Relaxed crystal structures

Ti7B3 (P63/mcm), relaxed in r2SCAN:
{"group": "P6_3/mcm", "cell": {"a": 5.587, "c": 9.674}, "sites": [["Ti", "2b", 0, 0, 0], ["Ti", "12k", 0.448, 0, 0.1257], ["B", "6g", 0.8176, 0, 0.25]]}

Ti7B3 (P21/m), relaxed in r2SCAN:
{"group": "P2_1/m", "cell": {"a": 19.351, "b": 3.021, "c": 4.571, "beta": 93.33}, "sites": [["Ti", "2e", 0.0561, 0.25, 0.8904], ["Ti", "2e", 0.1021, 0.75, 0.4044], ["Ti", "2e", 0.214, 0.25, 0.6722], ["Ti", "2e", 0.2583, 0.75, 0.1876], ["Ti", "2e", 0.3484, 0.75, 0.7095], ["Ti", "2e", 0.3903, 0.25, 0.2225], ["Ti", "2e", 0.4792, 0.25, 0.7439], ["B", "2e", 0.0094, 0.25, 0.403], ["B", "2e", 0.1484, 0.75, 0.9376], ["B", "2e", 0.1676, 0.25, 0.1395]]}

Ti7B3 (P63mc), relaxed in r2SCAN:
{"group": "P6_3mc", "cell": {"a": 7.917, "c": 4.928}, "sites": [["Ti", "2b", "1/3", "2/3", 0.06], ["Ti", "6c", 0.1234, 0.8766, 0.2536], ["Ti", "6c", 0.5382, 0.4618, 0.0276], ["B", "6c", 0.8117, 0.1883, 0.3114]]}

Ti7B3 (C2/m), relaxed in r2SCAN:
{"group": "C2/m", "cell": {"a": 53.809, "b": 3.266, "c": 3.056, "beta": 92.24}, "sites": [["Ti", "4i", 0.0227, 0, 0.2656], ["Ti", "4i", 0.1355, 0, 0.833], ["Ti", "4i", 0.2008, 0, 0.7864], ["Ti", "4i", 0.2664, 0, 0.7375], ["Ti", "4i", 0.332, 0, 0.6839], ["Ti", "4i", 0.3982, 0, 0.6772], ["Ti", "4i", 0.4438, 0, 0.2111], ["B", "4i", 0.0698, 0, 0.2983], ["B", "4i", 0.0878, 0, 0.811], ["B", "4i", 0.4908, 0, 0.2437]]}

Ti7B3 (Pmn21), relaxed in r2SCAN:
{"group": "Pmn2_1", "cell": {"a": 3.025, "b": 76.998, "c": 4.572}, "sites": [["Ti", "2a", 0, 0.0057, 0.6222], ["Ti", "2a", 0, 0.0454, 0.8771], ["Ti", "2a", 0, 0.0851, 0.6221], ["Ti", "2a", 0, 0.1247, 0.8769], ["Ti", "2a", 0, 0.1644, 0.622], ["Ti", "2a", 0, 0.2041, 0.8788], ["Ti", "2a", 0, 0.2433, 0.6238], ["Ti", "2a", 0, 0.9661, 0.8771], ["Ti", "2a", 0, 0.9264, 0.6221], ["Ti", "2a", 0, 0.8868, 0.8771], ["Ti", "2a", 0, 0.8471, 0.6219], ["Ti", "2a", 0, 0.8074, 0.8761], ["Ti", "2a", 0, 0.7678, 0.6189], ["Ti", "2a", 0, 0.2659, 0.123], ["Ti", "2a", 0, 0.7238, 0.1253], ["Ti", "2a", 0, 0.7014, 0.6245], ["Ti", "2a", 0, 0.3088, 0.6252], ["Ti", "2a", 0, 0.3314, 0.1248], ["Ti", "2a", 0, 0.6585, 0.1249], ["Ti", "2a", 0, 0.6358, 0.6247], ["Ti", "2a", 0, 0.3742, 0.6246], ["Ti", "2a", 0, 0.3969, 0.1246], ["Ti", "2a", 0, 0.5931, 0.1245], ["Ti", "2a", 0, 0.5704, 0.6244], ["Ti", "2a", 0, 0.4396, 0.6244], ["Ti", "2a", 0, 0.4623, 0.1244], ["Ti", "2a", 0, 0.5277, 0.1243], ["Ti", "2a", 0, 0.505, 0.6243], ["B", "2a", 0, 0.0175, 0.0987], ["B", "2a", 0, 0.0571, 0.4007], ["B", "2a", 0, 0.0968, 0.0986], ["B", "2a", 0, 0.1364, 0.4004], ["B", "2a", 0, 0.1761, 0.0983], ["B", "2a", 0, 0.2157, 0.4002], ["B", "2a", 0, 0.9778, 0.4007], ["B", "2a", 0, 0.9381, 0.0986], ["B", "2a", 0, 0.8985, 0.4006], ["B", "2a", 0, 0.8588, 0.0985], ["B", "2a", 0, 0.8191, 0.3999], ["B", "2a", 0, 0.7795, 0.0975]]}

Ti7B3 (C2/m), relaxed in r2SCAN:
{"group": "C2/m", "cell": {"a": 39.239, "b": 2.987, "c": 4.563, "beta": 93.32}, "sites": [["Ti", "4i", 0.2778, 0, 0.8909], ["Ti", "4i", 0.8004, 0, 0.4042], ["Ti", "4i", 0.355, 0, 0.6697], ["Ti", "4i", 0.8787, 0, 0.1864], ["Ti", "4i", 0.919, 0, 0.7099], ["Ti", "4i", 0.4495, 0, 0.2245], ["Ti", "4i", 0.9834, 0, 0.7399], ["B", "4i", 0.2546, 0, 0.4025], ["B", "4i", 0.8236, 0, 0.9392], ["B", "4i", 0.3331, 0, 0.1399]]}
